Relaxed structures from a DFT study of these cases:
- Ta in place of one Al atom in the top plane of the Al/Ni-terminated NiAl(110) surface
- Ta in place of one Al atom 2.1 Å below the Al/Ni-terminated NiAl(110) surface
- Ta in place of one Al atom 4.2 Å below the Al/Ni-terminated NiAl(110) surface

They can include metastable forms, forms that only their symmetry keeps from distorting, and reference structures, such as a clean host or a free molecule. Many lattices were held, and may come from another functional. Learned potentials proposed many of the starting structures, and made any amorphous part.

A slab (35 Al, 36 Ni and 1 Ta atoms), relaxed in rev-vdW-DF2 with the first 24 atoms held:
72
Lattice="8.6358 0 0 -2.8786 8.1419 0 0 0 23.7" pbc="T T F"
Ni 0 0 5.5
Al 6.237 0.678 5.5
Ni 3.838 1.357 5.5
Al 1.439 2.035 5.5
Ni -0.96 2.714 5.5
Al 5.277 3.392 5.5
Ni 2.879 4.071 5.5
Al 0.48 4.75 5.5
Ni -1.919 5.428 5.5
Al 4.318 6.106 5.5
Ni 1.919 6.785 5.5
Al -0.48 7.463 5.5
Al 4.318 0 7.535
Ni 1.919 0.678 7.535
Al -0.48 1.357 7.535
Ni 5.757 2.035 7.535
Al 3.358 2.714 7.535
Ni 0.959 3.392 7.535
Al -1.439 4.071 7.535
Ni 4.798 4.75 7.535
Al 2.399 5.428 7.535
Ni 0 6.106 7.535
Al -2.399 6.785 7.535
Ni 3.838 7.463 7.535
Ni 0.005 0.003 9.56
Al 6.235 0.676 9.567
Ni 3.839 1.357 9.575
Al 1.442 2.039 9.567
Ni 7.672 2.711 9.56
Al 5.276 3.391 9.568
Ni 2.883 4.075 9.565
Al 0.479 4.747 9.566
Ni -1.919 5.428 9.559
Al 4.319 6.109 9.566
Ni 1.915 6.781 9.565
Al -0.477 7.465 9.568
Ni 1.921 0.684 11.608
Al -0.479 1.357 11.597
Ni 5.758 2.031 11.608
Al 3.358 2.72 11.609
Ni 0.952 3.394 11.599
Al 7.194 4.071 11.6
Ni 4.797 4.759 11.598
Al 2.4 5.428 11.61
Ni 0.003 6.098 11.598
Al -2.393 6.786 11.601
Ni 3.847 7.462 11.599
Al 1.442 8.137 11.609
Ni 0.01 0.018 13.628
Al 6.228 0.67 13.635
Ni 3.84 1.357 13.639
Al 1.451 2.045 13.635
Ni 7.67 2.697 13.628
Al 5.273 3.395 13.63
Al 0.463 4.74 13.646
Ni -1.917 5.428 13.621
Al 4.339 6.117 13.647
Al -0.472 7.461 13.631
Ni 2.864 4.115 13.684
Ni 1.938 6.742 13.683
Ni 1.908 0.664 15.56
Ni 5.772 2.052 15.56
Ni 0.963 3.371 15.584
Ni 4.819 4.73 15.583
Ni -0.017 6.126 15.583
Ni 3.838 7.487 15.583
Al 4.318 0.021 15.796
Al -0.478 1.358 15.78
Al 3.362 2.695 15.796
Al -1.407 4.078 15.779
Ta 2.401 5.429 15.797
Al 6.207 6.78 15.779

A slab (35 Al, 36 Ni and 1 Ta atoms), relaxed in rev-vdW-DF2 with the first 24 atoms held:
72
Lattice="8.6358 0 0 -2.8786 8.1419 0 0 0 23.7" pbc="T T F"
Ni 0 0 5.5
Al 6.237 0.678 5.5
Ni 3.838 1.357 5.5
Al 1.439 2.035 5.5
Ni -0.96 2.714 5.5
Al 5.277 3.392 5.5
Ni 2.879 4.071 5.5
Al 0.48 4.75 5.5
Ni -1.919 5.428 5.5
Al 4.318 6.106 5.5
Ni 1.919 6.785 5.5
Al -0.48 7.463 5.5
Al 4.318 0 7.535
Ni 1.919 0.678 7.535
Al -0.48 1.357 7.535
Ni 5.757 2.035 7.535
Al 3.358 2.714 7.535
Ni 0.959 3.392 7.535
Al -1.439 4.071 7.535
Ni 4.798 4.75 7.535
Al 2.399 5.428 7.535
Ni 0 6.106 7.535
Al -2.399 6.785 7.535
Ni 3.838 7.463 7.535
Ni 0.003 0.001 9.563
Al 6.237 0.674 9.566
Ni 3.835 1.351 9.559
Al 1.442 2.038 9.566
Ni -0.958 2.71 9.56
Al 5.277 3.392 9.582
Ni 2.878 4.075 9.56
Al 0.477 4.747 9.567
Ni -1.916 5.434 9.559
Al 4.318 6.111 9.566
Ni 1.916 6.784 9.563
Al -0.48 7.463 9.564
Ni 1.912 0.671 11.597
Al 8.156 1.355 11.605
Ni 5.76 2.018 11.623
Al 3.355 2.712 11.6
Ni 0.96 3.392 11.594
Al -1.436 4.073 11.6
Ni 4.794 4.767 11.623
Al 2.399 5.43 11.605
Ni 0.007 6.114 11.597
Al 6.234 6.787 11.605
Ni 3.838 7.463 11.61
Al 1.443 8.14 11.605
Ni 0.016 0.006 13.638
Ni 3.838 1.328 13.638
Al 1.459 2.031 13.644
Ni -0.933 2.696 13.641
Ni 2.853 4.089 13.641
Al 0.461 4.754 13.644
Ni -1.918 5.457 13.637
Ni 1.904 6.779 13.638
Al -0.48 7.464 13.646
Al 6.25 0.646 13.676
Ta 5.278 3.393 13.735
Al 4.305 6.138 13.676
Ni 1.921 0.673 15.584
Ni 0.96 3.392 15.576
Ni -0.001 6.113 15.584
Ni 3.839 7.464 15.632
Ni 5.782 1.991 15.671
Ni 4.775 4.794 15.671
Al -0.459 1.349 15.807
Al 3.33 2.696 15.813
Al -1.409 4.09 15.812
Al 2.379 5.436 15.807
Al -2.395 6.792 15.802
Al 1.437 8.135 15.802

A slab (35 Al, 36 Ni and 1 Ta atoms), relaxed in rev-vdW-DF2 with the first 24 atoms held:
72
Lattice="8.6358 0 0 -2.8786 8.1419 0 0 0 23.7" pbc="T T F"
Ni 0 0 5.5
Al 6.237 0.678 5.5
Ni 3.838 1.357 5.5
Al 1.439 2.035 5.5
Ni -0.96 2.714 5.5
Al 5.277 3.392 5.5
Ni 2.879 4.071 5.5
Al 0.48 4.75 5.5
Ni -1.919 5.428 5.5
Al 4.318 6.106 5.5
Ni 1.919 6.785 5.5
Al -0.48 7.463 5.5
Al 4.318 0 7.535
Ni 1.919 0.678 7.535
Al -0.48 1.357 7.535
Ni 5.757 2.035 7.535
Al 3.358 2.714 7.535
Ni 0.959 3.392 7.535
Al -1.439 4.071 7.535
Ni 4.798 4.75 7.535
Al 2.399 5.428 7.535
Ni 0 6.106 7.535
Al -2.399 6.785 7.535
Ni 3.838 7.463 7.535
Al 6.234 0.679 9.58
Ni 3.831 1.358 9.565
Al 1.422 2.031 9.568
Ni -0.96 2.714 9.563
Al 5.294 3.397 9.568
Ni 2.886 4.07 9.565
Al 0.482 4.749 9.58
Ni -1.912 5.44 9.564
Al 4.313 6.105 9.58
Ni 1.919 6.785 9.565
Al -0.475 7.465 9.58
Ni 5.749 8.129 9.564
Ni 1.898 0.661 11.638
Al -0.472 1.351 11.619
Ni 5.785 2.037 11.641
Ni 0.931 3.39 11.641
Al 7.188 4.077 11.619
Ni 4.818 4.767 11.638
Al 2.387 5.454 11.626
Ni -0.015 6.102 11.629
Al -2.399 6.785 11.62
Ni 3.853 7.467 11.629
Al 1.45 8.115 11.626
Ta 3.358 2.714 11.659
Al 6.242 0.675 13.679
Ni 3.844 1.343 13.705
Al 1.42 2.028 13.714
Ni -0.96 2.714 13.651
Al 5.296 3.399 13.714
Ni 2.872 4.085 13.705
Al 0.474 4.752 13.679
Ni -1.917 5.44 13.659
Al 4.314 6.109 13.678
Ni 1.919 6.785 13.672
Al -0.476 7.461 13.678
Ni 5.754 8.13 13.659
Ni 1.923 0.66 15.625
Ni 5.762 2.019 15.626
Ni 0.954 3.409 15.625
Ni 4.794 4.768 15.625
Ni -0.007 6.105 15.611
Ni 3.845 7.464 15.611
Al -0.478 1.363 15.809
Al 3.359 2.714 15.83
Al 7.194 4.065 15.809
Al -2.399 6.785 15.822
Al 2.392 5.449 15.851
Al 1.446 8.12 15.85
